Relaxed surfaces of CoFe4SiB2 (I4/mcm)

Miller indices refer to the conventional cell with roughly a = 5.5 Å, c = 10.2 Å. A slab's termination, or an adsorbate's site, needn't be the most stable one. Unless it was free, the lattice is the bulk crystal's, which may come from another functional.

A (001) slab (24 B, 12 Co, 48 Fe and 12 Si atoms, net moment 126.1 μB), relaxed in r2SCAN:
96
Lattice="7.81 0 0 0 7.81 0 0 0 29.3983" pbc="T T F"
Si 0 0 7.059
Si 3.905 0 7.059
Fe 1.953 0.574 8.2
Fe 4.458 1.972 8.24
Fe 7.257 1.972 8.24
Fe 0.553 5.838 8.24
Fe 3.352 5.838 8.24
Fe 5.858 7.236 8.2
Fe 1.953 3.306 8.257
Fe 5.858 4.504 8.257
B 5.858 1.04 9.519
B 1.953 6.77 9.519
Co 0 0 9.623
Co 3.905 0 9.623
B 1.031 1.916 9.57
B 2.874 1.916 9.57
B 5.858 2.881 9.563
Co 0 3.905 9.58
Co 3.905 3.905 9.58
B 1.953 4.929 9.563
B 4.936 5.894 9.57
B 6.779 5.894 9.57
Fe 1.953 0.653 11.047
Fe 4.594 1.962 11.041
Fe 7.121 1.962 11.041
Fe 1.953 3.214 11.027
Fe 5.858 4.596 11.027
Fe 0.689 5.848 11.041
Fe 3.216 5.848 11.041
Fe 5.858 7.157 11.047
Si 0 0 12.16
Si 3.905 0 12.16
Si 0 3.905 12.162
Si 3.905 3.905 12.162
Fe 5.858 0.647 13.283
Fe 0.652 1.955 13.28
Fe 3.253 1.955 13.28
Fe 5.858 3.252 13.283
Fe 1.953 4.558 13.283
Fe 4.557 5.855 13.28
Fe 7.158 5.855 13.28
Fe 1.953 7.163 13.283
Co 0 0 14.689
Co 3.905 0 14.689
B 1.953 1.007 14.7
B 4.911 1.953 14.699
B 6.804 1.953 14.699
B 1.953 2.898 14.698
Co 0 3.905 14.709
Co 3.905 3.905 14.709
B 5.858 4.912 14.698
B 1.006 5.858 14.699
B 2.899 5.858 14.699
B 5.858 6.803 14.7
Fe 5.858 0.653 16.116
Fe 0.652 1.95 16.118
Fe 3.253 1.95 16.118
Fe 5.858 3.258 16.116
Fe 1.953 4.552 16.116
Fe 4.557 5.86 16.118
Fe 7.158 5.86 16.118
Fe 1.953 7.157 16.116
Si 0 0 17.236
Si 3.905 0 17.236
Si 0 3.905 17.238
Si 3.905 3.905 17.238
Fe 1.953 0.691 18.371
Fe 4.594 1.943 18.357
Fe 7.121 1.943 18.357
Fe 1.953 3.252 18.351
Fe 5.858 4.558 18.351
Fe 0.689 5.868 18.357
Fe 3.216 5.868 18.357
Fe 5.858 7.119 18.371
Co 0 0 19.819
Co 3.905 0 19.819
B 5.858 1.024 19.836
B 1.031 1.989 19.829
B 2.874 1.989 19.829
Co 0 3.905 19.775
Co 3.905 3.905 19.775
B 4.936 5.821 19.829
B 6.779 5.821 19.829
B 1.953 6.786 19.836
B 5.858 2.865 19.88
B 1.953 4.945 19.88
Fe 1.953 0.599 21.141
Fe 5.858 7.211 21.141
Fe 4.458 1.933 21.158
Fe 7.257 1.933 21.158
Fe 1.953 3.331 21.198
Fe 5.858 4.479 21.198
Fe 0.553 5.877 21.158
Fe 3.352 5.877 21.158
Si 0 3.905 22.339
Si 3.905 3.905 22.339

A (001) slab (12 B, 6 Co, 24 Fe and 6 Si atoms, net moment 63 μB), relaxed in r2SCAN with the first 16 atoms held:
48
Lattice="5.5225 0 0 0 5.5225 0 0 0 28.275" pbc="T T F"
Si 0 0 12.156
Si 2.761 2.761 12.156
Fe 1.844 0.917 13.279
Fe 4.605 1.844 13.279
Fe 0.917 3.678 13.279
Fe 3.678 4.605 13.279
Co 0 0 14.699
B 3.429 0.667 14.699
B 0.667 2.094 14.699
Co 2.761 2.761 14.699
B 4.855 3.429 14.699
B 2.094 4.855 14.699
Fe 1.844 0.917 16.119
Fe 4.605 1.844 16.119
Fe 0.917 3.678 16.119
Fe 3.678 4.605 16.119
Si 0 0 7.043
Si 2.761 2.761 7.043
Fe 3.748 0.987 8.221
Fe 0.987 1.774 8.221
Fe 4.535 3.748 8.221
Fe 1.774 4.535 8.221
B 2.112 0.649 9.542
B 4.873 2.112 9.542
B 0.649 3.411 9.542
B 3.411 4.873 9.542
Co 0 0 9.633
Co 2.761 2.761 9.633
Fe 3.652 0.89 11.038
Fe 0.89 1.871 11.038
Fe 4.632 3.652 11.038
Fe 1.871 4.632 11.038
Si 0 0 17.238
Si 2.761 2.761 17.238
Fe 3.672 0.911 18.36
Fe 0.911 1.85 18.36
Fe 4.611 3.672 18.36
Fe 1.85 4.611 18.36
Co 0 0 19.842
B 2.111 0.651 19.818
B 4.872 2.111 19.818
Co 2.761 2.761 19.842
B 0.651 3.412 19.818
B 3.412 4.872 19.818
Fe 3.733 0.971 21.146
Fe 0.971 1.79 21.146
Fe 4.551 3.733 21.146
Fe 1.79 4.551 21.146

A (112) slab (16 B, 8 Co, 32 Fe and 8 Si atoms, net moment 84.8 μB), relaxed in r2SCAN:
64
Lattice="6.4123 0 0 0 7.81 0 0 0 26.5295" pbc="T T F"
Co 3.925 7.757 7.267
Fe 5.441 5.819 7.611
Fe 1.806 4.505 7.859
B 3.353 5.913 7.871
Fe 1.688 7.142 7.965
Si 6.014 0.191 8.235
Si 6.102 3.728 8.39
B 2.758 1.074 8.522
B 2.754 2.816 8.61
Fe 4.656 1.951 8.765
Fe 0.949 1.924 8.936
Fe 4.005 4.421 9.225
B 2.341 5.833 9.434
Fe 4.065 7.126 9.557
Fe 0.068 5.9 9.757
Co 1.682 3.981 10.188
Co 1.714 7.774 10.252
Fe 3.115 1.951 10.58
Fe 5.777 0.611 10.778
Fe 5.767 3.297 10.793
B 0.996 1.968 10.974
Si 3.703 3.946 11.633
Fe 2.387 5.88 11.597
B 0.458 4.934 11.715
B 0.453 6.802 11.732
Si 3.706 0.021 11.767
Fe 4.972 5.873 11.894
B 6.288 1.973 12.44
Fe 1.582 0.667 12.618
Fe 1.619 3.259 12.567
Fe 4.166 1.997 12.906
Co 5.673 0.024 13.275
Co 5.707 3.929 13.255
Fe 0.802 5.902 13.624
Fe 3.386 4.572 13.912
Fe 3.349 7.164 13.962
B 5.093 5.878 14.089
Fe 6.408 1.968 14.636
B 4.511 1.029 14.814
B 4.516 2.897 14.798
Si 1.262 3.926 14.762
Si 1.266 0.041 14.897
Fe 2.581 1.975 14.932
B 3.972 5.873 15.556
Fe 5.614 7.202 15.737
Fe 5.604 4.516 15.751
Fe 1.853 5.856 15.949
Co 3.286 0.076 16.341
Co 3.255 3.869 16.278
Fe 4.9 1.995 16.772
Fe 0.903 3.221 16.973
B 2.627 1.928 17.095
Fe 0.963 0.516 17.305
Fe 4.02 5.829 17.594
Fe 0.312 5.856 17.764
B 2.215 6.721 17.919
B 2.21 4.979 18.008
Si 5.278 7.633 18.139
Si 5.366 4.096 18.294
Fe 3.28 3.237 18.565
Fe 3.162 0.6 18.671
B 1.615 2.008 18.658
Fe 5.939 1.914 18.918
Co 1.043 3.852 19.262

A (213) slab (24 B, 12 Co, 48 Fe and 12 Si atoms, net moment 126 μB), relaxed in r2SCAN with the first 35 atoms held:
96
Lattice="6.4123 0 0 2.3781 12.1176 0 0 0 25.6188" pbc="T T F"
Co 0 0 10.564
Fe 2.315 4.584 11.068
Si 4.395 7.946 11.063
B 7.027 5.867 11.287
B 7.601 8.922 11.32
Fe 4.097 0.459 11.392
Fe 1.525 1.8 11.396
Fe 3.105 9.876 11.403
Co 6.412 3.775 11.562
Fe 4.887 5.751 11.727
Fe 2.315 7.092 11.731
Fe 5.685 9.792 11.721
B 5.798 1.683 11.836
B 7.601 10.746 11.803
Fe 4.097 2.967 12.056
Si 4.395 11.722 12.061
Co 6.412 7.551 12.56
Fe 6.349 0.017 13.064
Si 2.017 3.379 13.059
B 4.649 1.3 13.284
B 5.223 4.355 13.317
Fe 7.139 5.309 13.399
Fe 4.097 8.009 13.389
Fe 7.938 9.35 13.392
Co 6.412 11.326 13.558
Fe 2.509 1.184 13.724
Fe 6.349 2.525 13.727
Fe 3.307 5.225 13.717
B 5.223 6.179 13.799
B 5.798 9.234 13.833
Si 2.017 7.155 14.057
Fe 4.097 10.517 14.052
Co 4.034 2.984 14.556
Fe 6.349 7.567 15.061
Si 8.429 10.93 15.055
Si 6.932 4.933 6.989
Fe 4.823 1.721 7.23
B 2.997 2.779 7.397
B 3.511 5.947 7.461
Fe 2.551 9.496 7.522
Fe 6.236 10.868 7.518
Co 2.438 0.802 7.694
Fe 0.772 2.708 7.721
Fe 4.745 4.146 7.68
Fe 5.447 6.674 7.703
B 3.502 7.641 7.758
Si 6.825 8.615 7.767
B 4.112 10.904 7.817
Fe 1.655 6.737 7.919
Fe 0.078 0.013 8.071
Co 2.441 4.46 8.398
Fe 4.743 9.077 8.762
Si 4.392 0.384 9.076
B 1.166 1.37 9.33
B 3.037 10.445 9.304
Fe 6.507 4.968 9.373
Fe 3.081 2.307 9.497
Fe 3.816 6.332 9.506
Co 2.425 8.386 9.615
Fe 5.669 2.238 9.729
Fe 7.23 10.268 9.67
B 1.176 3.199 9.815
Fe 4.693 11.633 9.761
B 1.716 6.245 9.871
Fe 6.471 7.584 10.021
Si 4.402 4.165 10.053
B 4.675 8.887 15.245
B 5.239 11.902 15.308
Fe 4.781 0.741 15.389
Fe 1.727 3.44 15.383
Fe 5.573 4.858 15.471
Co 3.985 6.744 15.508
Fe 0.944 0.68 15.622
Fe 2.591 8.762 15.643
B 2.872 1.596 15.796
B 3.399 4.611 15.824
Fe 6.326 10.121 15.752
Si 6.037 2.608 16.041
Fe 1.624 5.922 16.023
Co 3.988 10.647 16.72
Fe 3.946 2.943 17.071
Fe 4.776 8.332 17.189
Fe 3.262 0.263 17.412
Co 1.587 2.165 17.444
B 2.294 4.226 17.415
Si 6.064 6.469 17.437
Fe 8.097 10.951 17.425
B 2.924 7.44 17.486
Fe 7.404 8.404 17.506
Fe 3.953 5.564 17.551
B 1.044 0.187 17.733
Fe 6.566 4.166 17.652
B 2.924 9.161 17.658
Fe 5.632 1.254 17.902
Si 5.906 10.152 18.127
Co 1.715 5.999 18.351

A (102) slab (24 B, 12 Co, 48 Fe and 12 Si atoms, net moment 129 μB), relaxed in r2SCAN:
96
Lattice="5.5225 0 0 0 15.0155 0 0 0 24.3972" pbc="T T F"
B 4.752 2.425 7.172
Si 0.067 5.791 7.207
B 0.77 9.933 7.172
Si 5.456 13.299 7.207
Fe 4.501 0.373 7.266
Fe 1.022 7.881 7.266
Fe 3.811 4.282 7.377
Fe 1.712 11.789 7.377
B 0.654 1.577 7.686
Co 2.722 2.072 7.665
Fe 3.783 7.276 7.74
B 4.868 9.085 7.686
Co 2.801 9.579 7.665
Fe 1.74 14.784 7.74
Fe 0.74 3.669 8.014
Fe 4.782 11.177 8.014
Fe 1.823 5.873 8.833
Fe 3.699 13.381 8.833
B 3.331 0.463 8.948
B 2.191 7.971 8.948
Fe 4.586 2.294 9.277
Fe 0.936 9.802 9.277
Co 5.513 0.003 9.38
Si 2.693 3.765 9.372
Co 0.01 7.511 9.38
Si 2.83 11.272 9.372
Fe 4.627 5.185 9.495
Fe 0.896 12.693 9.495
Fe 1.798 1.627 9.841
Fe 3.724 9.135 9.841
B 3.416 6.973 9.851
B 2.106 14.481 9.851
B 0.673 5.935 10.787
B 4.85 13.443 10.787
Fe 0.896 3.814 10.882
Fe 4.626 11.322 10.882
Fe 3.693 0.262 11.019
Fe 1.83 7.77 11.019
Co 2.743 5.455 11.185
Co 2.78 12.962 11.185
Si 5.521 1.709 11.355
Si 0.001 9.217 11.355
Fe 3.678 3.172 11.471
Fe 1.845 10.68 11.471
Fe 4.617 7.082 11.638
Fe 0.905 14.589 11.638
B 4.837 4.983 11.693
B 0.686 12.491 11.693
B 2.075 3.939 12.705
B 3.447 11.447 12.705
Fe 1.856 1.841 12.759
Fe 3.666 9.348 12.759
Fe 0.916 5.75 12.926
Fe 4.606 13.258 12.926
Si 2.76 7.213 13.042
Si 2.762 14.721 13.042
Co 5.504 3.468 13.212
Co 0.019 10.975 13.212
Fe 4.591 1.152 13.379
Fe 0.932 8.66 13.379
Fe 3.658 5.108 13.515
Fe 1.865 12.616 13.515
B 3.434 2.987 13.61
B 2.088 10.495 13.61
B 0.655 1.949 14.546
B 4.868 9.457 14.546
Fe 4.56 7.295 14.556
Fe 0.963 14.803 14.556
Fe 1.866 3.737 14.902
Fe 3.657 11.245 14.902
Co 2.771 1.411 15.018
Si 5.454 5.158 15.026
Co 2.751 8.919 15.018
Si 0.068 12.665 15.026
Fe 1.825 6.628 15.12
Fe 3.697 14.136 15.12
B 4.953 0.952 15.449
B 0.57 8.459 15.449
Fe 4.585 3.049 15.565
Fe 0.938 10.557 15.565
Fe 3.502 5.253 16.384
Fe 2.021 12.761 16.384
Fe 1.021 1.646 16.657
Co 5.483 6.851 16.732
B 3.415 7.345 16.711
Fe 4.501 9.154 16.657
Co 0.039 14.358 16.732
B 2.107 14.853 16.711
Fe 1.05 4.641 17.02
Fe 4.473 12.148 17.02
Fe 3.783 1.042 17.131
Fe 1.739 8.549 17.131
Si 2.828 3.131 17.19
B 1.991 6.497 17.225
Si 2.694 10.639 17.19
B 3.531 14.005 17.225

A (110) slab (12 B, 6 Co, 24 Fe and 6 Si atoms, net moment 63.6 μB), relaxed in r2SCAN with the first 19 atoms held:
48
Lattice="6.4123 0 0 -1.6561 6.1947 0 0 0 25.5016" pbc="T T F"
B 3.567 4.646 10.622
Fe 2.315 0.684 10.975
Fe 0.063 2.413 10.975
Co 0 0 11.63
Si 4.395 1.549 11.63
Co 2.378 3.097 11.63
Si 0.361 4.646 11.63
Fe 4.693 3.781 12.286
Fe 2.441 5.511 12.286
B 1.189 1.549 12.639
Fe 5.685 1.384 13.583
Fe 3.105 1.713 13.583
Fe 0.853 3.442 13.583
B 2.992 3.898 13.583
B 4.142 5.395 13.583
Fe -0.131 5.85 13.583
B 1.189 1.549 14.527
Fe 4.693 3.781 14.88
Fe 2.441 5.511 14.88
Fe 4.611 3.844 7.289
Fe 2.523 5.448 7.289
Si 4.395 1.549 7.362
Si 0.361 4.646 7.362
Co 0.053 0.069 7.793
Co 2.325 3.028 7.793
Fe 2.439 0.589 8.466
Fe -0.061 2.509 8.466
B 3.567 4.646 8.834
Fe 4.888 0.402 9.626
Fe 3.902 2.695 9.626
Fe 1.596 4.466 9.626
Fe -0.874 4.826 9.626
B 0.634 0.825 9.672
B 1.744 2.272 9.672
Co 0.085 0.11 15.497
Co 2.293 2.987 15.497
Si 4.395 1.549 15.562
Si 0.361 4.646 15.562
B 3.567 4.646 16.416
Fe 2.482 0.556 16.588
Fe -0.104 2.541 16.588
Fe 5.005 0.329 17.482
B 0.647 0.843 17.468
B 1.731 2.254 17.468
Fe 3.786 2.768 17.482
Fe 1.697 4.372 17.482
Fe -0.975 4.92 17.482
B 3.567 4.646 18.204

A (114) slab (20 B, 10 Co, 40 Fe and 10 Si atoms, net moment 105.8 μB), relaxed in r2SCAN with the first 32 atoms held:
80
Lattice="7.81 0 0 3.905 9.3201 0 0 0 25.0434" pbc="T T F"
Fe 1.953 2.053 10.617
B 5.858 4.706 10.584
Fe 5.858 6.875 10.865
B 2.896 3.915 11.099
B 8.819 3.915 11.099
Fe 5.858 0.955 11.332
B 5.858 3.124 11.614
Fe 9.763 5.777 11.58
Fe 4.56 9.188 12.04
Fe 7.155 9.188 12.04
Co 3.905 2.279 12.164
Co 7.81 2.279 12.164
Si 3.905 6.939 12.164
Si 7.81 6.939 12.164
Fe 4.56 4.69 12.288
Fe 7.155 4.69 12.288
B 1.953 1.434 12.715
Fe 9.763 8.101 12.748
Fe 1.953 3.603 12.996
B 4.914 0.643 13.23
B 6.801 0.643 13.23
Fe 5.858 7.003 13.463
Fe 5.858 2.504 13.711
B 5.858 9.172 13.745
Fe 3.25 5.916 14.171
Fe 8.465 5.916 14.171
Si 3.905 3.667 14.295
Si 7.81 3.667 14.295
Co 3.905 8.327 14.295
Co 7.81 8.327 14.295
Fe 0.655 1.417 14.419
Fe 3.25 1.417 14.419
Fe 5.858 7.581 7.179
B 1.953 0.317 7.478
Si 3.993 4.145 7.755
Si 7.722 4.145 7.755
Fe 3.352 6.464 7.848
Fe 8.363 6.464 7.848
Fe 3.155 1.964 8.119
Fe 8.56 1.964 8.119
Co 3.95 8.852 8.054
Co 7.765 8.852 8.054
B 9.763 8.029 8.239
Fe 5.858 0.919 8.618
Fe 5.858 5.307 8.566
B 4.921 7.146 9
B 6.794 7.146 9
Fe 1.953 4.211 9.061
B 9.763 6.405 9.375
Fe 5.858 9.034 9.58
Fe 4.537 3.172 9.889
Fe 7.178 3.172 9.889
Si 3.954 0.914 10.035
Si 7.761 0.914 10.035
Co 3.869 5.543 10.051
Co 7.846 5.543 10.051
Fe 8.506 7.967 10.176
Fe 11.019 7.967 10.176
Fe 5.858 4.879 14.742
B 9.763 7.509 14.876
Fe 5.858 0.381 15.246
B 4.911 6.687 15.336
B 6.804 6.687 15.336
Fe 1.953 3.844 15.459
B 9.763 5.945 15.803
Fe 5.858 8.554 15.799
Fe 4.474 2.567 16.369
Fe 7.241 2.567 16.369
Co 4.019 4.916 16.49
Co 7.696 4.916 16.49
Fe 3.337 7.362 16.469
Fe 8.378 7.362 16.469
Si 3.874 0.287 16.583
Si 7.841 0.287 16.583
Fe 1.953 1.694 16.703
B 5.858 4.139 16.8
Fe 5.858 6.28 17.153
B 2.799 3.511 17.368
B 8.916 3.511 17.368
Fe 9.763 5.413 17.71

A (103) slab (16 B, 8 Co, 32 Fe and 8 Si atoms, net moment 86.2 μB), relaxed in r2SCAN with the first 23 atoms held:
64
Lattice="5.5225 0 0 -2.7613 9.7206 0 0 0 25.7134" pbc="T T F"
Fe 3.678 5.284 10.935
B 0.667 2.401 11.039
Fe 0.917 4.494 11.42
Si 0 6.653 11.412
Fe 0.917 8.812 11.404
B 3.429 1.185 11.785
Fe -1.844 8.022 11.889
Co 0 0.616 12.134
Fe 4.605 2.931 12.379
B 2.094 0.048 12.483
Fe 1.844 6.459 12.849
Fe 1.844 2.141 12.864
Si 2.761 4.3 12.857
B 2.094 8.552 13.23
Fe -0.917 5.669 13.334
Co 0 7.984 13.579
Fe 3.678 0.577 13.824
B -2.094 7.415 13.928
Si 0 1.947 14.301
Fe 0.917 4.106 14.294
Fe -1.844 9.508 14.309
B 0.667 6.199 14.675
Fe 3.678 3.316 14.779
Si -0.029 3.912 7.076
Fe -1 6.044 7.216
B -0.74 8.11 7.491
Fe 1.802 5.403 7.588
B 0.682 7.178 7.832
Co 2.762 7.681 7.935
Fe 1.117 0.204 8.075
Si 2.875 1.744 8.3
Fe 3.768 3.808 8.613
Fe 0.758 9.196 8.552
B 3.378 5.843 8.906
Fe 1.009 3.045 8.994
Co 0.034 5.363 9.258
Fe -0.924 7.633 9.544
B 2.125 4.7 9.602
Fe 4.582 1.449 9.947
Si 2.707 9.038 9.914
Fe 1.864 6.839 10.009
B -0.635 3.505 10.316
Fe 1.849 0.67 10.373
Co 2.759 2.947 10.716
Co 2.764 5.654 15.023
Fe 1.851 7.931 15.337
B -0.65 5.09 15.375
Fe 1.849 1.765 15.708
Fe -0.93 7.154 15.819
Si -0.049 9.305 15.793
B 2.128 3.897 16.109
Fe 4.615 0.98 16.171
Co 0.026 3.276 16.477
Fe 0.967 5.544 16.691
B 3.367 2.755 16.812
Fe 3.768 4.785 17.105
Fe -2.005 9.125 17.136
Si 2.844 6.861 17.427
Fe 1.107 8.421 17.626
Co 2.783 0.95 17.785
B 0.715 1.38 17.906
Fe 1.759 3.182 18.099
B 4.787 0.505 18.23
Fe 4.58 2.569 18.488

A (211) slab (20 B, 10 Co, 40 Fe and 10 Si atoms, net moment 105 μB), relaxed in r2SCAN with the first 29 atoms held:
80
Lattice="6.4123 0 0 -0.722 10.0793 0 0 0 25.8501" pbc="T T F"
Fe 4.963 6.534 10.734
Fe 6.349 0.458 11.009
Fe 3.971 3.821 11.001
Si 6.051 2.77 11.27
Fe 0.803 8.128 11.404
B 0.467 6.017 11.54
B 5.076 8.548 11.58
Co 1.656 4.198 11.87
B 2.845 2.379 12.2
B 3.927 9.928 12.16
Fe 2.509 0.268 12.336
Si 3.673 5.626 12.47
Fe 5.753 4.575 12.739
Fe 3.375 7.938 12.731
Fe 4.761 1.862 13.006
Fe 0.929 2.165 13.134
Co 5.69 7.054 13.07
Fe 1.593 6.169 13.409
Fe 5.627 9.532 13.401
Si 1.295 8.481 13.67
Fe 3.181 3.759 13.804
B 2.845 1.648 13.94
B 1.042 4.179 13.98
Co 3.312 9.909 14.27
B -0.108 5.559 14.56
B 4.501 8.09 14.6
Fe 4.165 5.979 14.736
Si 6.051 1.257 14.87
Fe 5.753 3.57 15.131
Co 4.195 2.843 7.232
Si -0.279 4.403 7.427
B 5.162 1.023 7.531
B -0.174 8.609 7.567
Fe 4.302 9.085 7.654
Fe 1.589 3.006 8.001
Fe 5.825 6.661 8.062
Fe 0.698 0.492 8.175
Fe 3.265 0.869 8.319
Co 1.671 5.605 8.321
Si 3.572 7.046 8.459
Fe 1.55 8.196 8.575
Fe 4.141 4.812 8.735
Fe 5.659 2.472 8.975
B 5.214 0.333 9.213
B 3.419 2.828 9.169
Co 5.707 8.576 9.576
B 2.299 4.191 9.716
B 0.514 6.745 9.809
Fe 0.137 4.628 9.904
Si 1.309 9.998 10.052
Fe 1.736 2.227 10.342
Fe 3.363 8.846 10.287
Fe 2.447 6.256 10.546
Co 4.053 1.333 10.656
Fe 1.727 0.232 15.109
Co 1.632 2.711 15.468
Fe 0.063 7.551 15.464
Fe 2.527 7.839 15.585
Fe 3.964 1.813 15.762
Fe 1.609 5.279 15.856
Si 3.647 4.104 16.106
Fe 4.853 9.48 16.197
B 4.469 7.372 16.337
B 2.674 9.925 16.455
Co 5.663 5.515 16.559
B 0.479 3.693 16.897
B 2.308 1.184 16.971
Fe 0.242 1.498 17.318
Fe 0.779 9.299 17.362
Fe 3.417 5.905 17.573
Si 1.414 7.096 17.734
Fe 2.362 3.094 17.802
Co 3.302 8.483 17.781
Fe 4.242 1.12 18.013
Fe 5.009 3.527 17.958
Fe 5.562 7.439 18.079
Fe 0.672 5.04 18.467
B 0.484 3.063 18.571
B 5.144 5.495 18.571
Si 5.177 9.668 18.655

A (111) slab (24 B, 12 Co, 48 Fe and 12 Si atoms, net moment 128.3 μB), relaxed in r2SCAN with the first 40 atoms held:
96
Lattice="7.81 0 0 -3.905 10.896 0 0 0 25.2557" pbc="T T F"
Fe 1.953 3.658 10.476
Si 0 2.374 10.685
Si 3.905 2.374 10.685
B 5.858 5.11 10.655
B 1.953 10.534 10.716
Fe 1.953 1.091 10.895
Fe 0.655 8.871 11.088
Fe 3.25 8.871 11.088
Fe 1.953 6.309 11.494
Co 0 4.748 11.597
Co 3.905 4.748 11.597
B -2.896 10.196 11.597
B -1.009 10.196 11.597
Fe 5.858 3.188 11.7
Fe 4.56 0.626 12.105
Fe 7.155 0.626 12.105
Fe -1.953 8.406 12.299
B 1.953 4.387 12.538
Si 0 7.122 12.508
Si 3.905 7.122 12.508
B 1.953 9.858 12.478
Fe -1.953 5.839 12.717
Fe 0.655 2.723 12.911
Fe 3.25 2.723 12.911
Fe 1.953 0.161 13.316
B -1.009 4.049 13.419
B 4.914 4.049 13.419
Co 0 9.497 13.419
Co 3.905 9.497 13.419
Fe 1.953 7.936 13.523
Fe 0.655 5.374 13.928
Fe 3.25 5.374 13.928
Fe 5.858 2.258 14.122
Si 0 0.975 14.331
Si 3.905 0.975 14.331
B 1.953 3.71 14.301
B -1.953 9.135 14.361
Fe 1.953 10.587 14.54
Fe -0.655 7.471 14.733
Fe 4.56 7.471 14.733
B 1.953 1.049 7.268
Fe -3.31 10.495 7.582
Fe -0.595 10.495 7.582
B 4.971 0.708 8.004
B 6.744 0.708 8.004
Fe -1.953 7.653 8.02
Fe 1.953 4.236 8.112
Co 0.051 6.122 8.108
Co 3.854 6.122 8.108
Fe 0.606 2.039 8.432
Fe 3.299 2.039 8.432
Si 0.145 8.488 8.527
Si 3.76 8.488 8.527
Fe 1.953 9.893 8.725
B -1.953 5.701 8.775
B 1.953 0.423 8.955
Fe -0.624 4.121 9.257
Fe 4.529 4.121 9.257
Fe 1.953 7.242 9.275
Fe 5.858 1.799 9.487
Co 3.924 0.038 9.838
Co 7.791 0.038 9.838
B 1.026 5.404 9.764
B 2.879 5.404 9.764
Fe -1.953 9.259 9.831
Fe -0.669 6.848 10.269
Fe 4.574 6.848 10.269
Co -0.028 3.324 15.195
Co 3.933 3.324 15.195
Fe 5.858 5.018 15.174
B 1.025 8.841 15.243
B 2.88 8.841 15.243
Fe 1.953 1.774 15.295
Fe 1.953 7.024 15.762
Fe -3.274 10.142 15.757
Fe -0.631 10.142 15.757
B 5.858 2.921 16.067
B -1.953 8.467 16.106
Fe 1.953 4.371 16.282
Si 0.134 5.803 16.452
Si 3.771 5.803 16.452
Fe 4.462 1.32 16.772
Fe 7.253 1.32 16.772
Fe 1.953 9.972 16.87
Co 0.039 8.162 16.958
Co 3.866 8.162 16.958
B 1.073 2.665 17.055
B 2.832 2.665 17.055
Fe -1.953 6.607 17.072
Fe -0.605 3.829 17.426
Fe 4.51 3.829 17.426
Fe 1.953 0.687 17.504
B 5.858 2.392 17.779
Fe -1.953 9.144 18.013
Si 0.036 10.297 18.149
Si 3.869 10.297 18.149

A (310) slab (24 B, 12 Co, 48 Fe and 12 Si atoms, net moment 128.4 μB), relaxed in r2SCAN:
96
Lattice="10.1051 0 0 -4.9853 8.7898 0 0 0 23.7741" pbc="T T F"
Si 2.722 1.315 7.227
Si 5.318 5.774 7.227
B 8.611 0.87 7.312
Fe 0.142 4.28 7.292
Fe 1.467 6.555 7.292
Fe -2.441 5.29 7.442
Fe -0.686 8.303 7.442
Co 4.077 3.511 7.523
Co -3.399 7.866 7.543
B 2.169 4.623 7.632
B 6.014 2.383 7.667
Fe 6.682 0.441 7.815
Fe 8.032 2.76 7.815
Fe 0.432 1.292 7.874
B -0.496 6.175 7.858
Fe 4.209 7.776 7.874
B -1.897 6.991 8.694
Fe 4.552 1.575 8.888
Fe 2.127 2.958 8.909
Fe 5.995 4.053 8.888
Fe 3.597 5.48 8.909
Si -0.221 3.044 9.213
Si 2.364 7.48 9.213
B 6.709 1.978 9.283
Co 1.073 5.261 9.337
B -4.583 8.555 9.299
Co 8.598 0.878 9.391
Fe 2.475 0.227 9.478
Fe 6.143 6.524 9.478
Fe -1.408 5.074 9.574
Fe 0.012 7.511 9.574
B 4.035 3.536 9.756
B 2.607 4.368 10.551
Fe 6.612 0.349 10.747
Fe 8.078 2.867 10.747
Fe 0.486 1.37 10.762
Fe 4.168 7.691 10.762
Si 4.273 0.454 10.98
Co 5.571 2.641 10.961
Si 6.833 4.849 10.98
Co -1.979 7.039 10.991
B -3.854 8.131 10.969
B -0.076 5.931 11.078
Fe 3.094 2.448 11.312
Fe 0.581 3.877 11.298
Fe 4.516 4.891 11.312
Fe 2.034 6.372 11.298
B 8.58 0.888 11.513
B 7.103 1.749 12.261
Fe 2.484 0.189 12.462
Fe -1.441 5.055 12.476
Fe 6.181 6.536 12.462
Fe 0.012 7.55 12.476
B 0.669 5.496 12.696
Si 1.305 2.183 12.794
B 4.447 3.296 12.806
Co 2.572 4.388 12.783
Si 3.865 6.578 12.794
Co -4.978 8.786 12.813
Fe 5.092 1.267 13.012
Fe -1.034 2.288 13.027
Fe 6.53 3.735 13.012
Fe 2.62 8.56 13.027
B -2.014 7.059 13.223
B -3.442 7.891 14.018
Fe 0.581 3.916 14.2
Fe 2 6.353 14.2
Fe 3.103 2.409 14.296
Fe 4.555 4.902 14.296
Co 7.085 1.759 14.383
Co -0.48 6.166 14.437
B 8.974 0.659 14.491
B 5.176 2.871 14.475
Si -1.771 3.947 14.561
Si 0.813 8.383 14.561
Fe 1.026 1.062 14.886
Fe -3.004 5.946 14.865
Fe 4.703 7.374 14.886
Fe -1.534 8.469 14.865
B 2.49 4.436 15.08
Fe 5.146 1.345 15.9
Fe 6.488 3.65 15.9
B 1.089 5.252 15.916
Fe -1.104 2.195 15.959
Fe 2.666 8.667 15.959
B 9.67 0.254 16.107
B -1.576 6.804 16.142
Co 3.992 3.561 16.231
Fe 1.278 3.124 16.332
Fe 3.034 6.137 16.332
Co -3.484 7.916 16.251
Si 2.856 1.322 16.547
B 7.072 1.767 16.462
Fe -0.874 4.872 16.482
Si 5.379 5.653 16.547
Fe 0.451 7.147 16.482
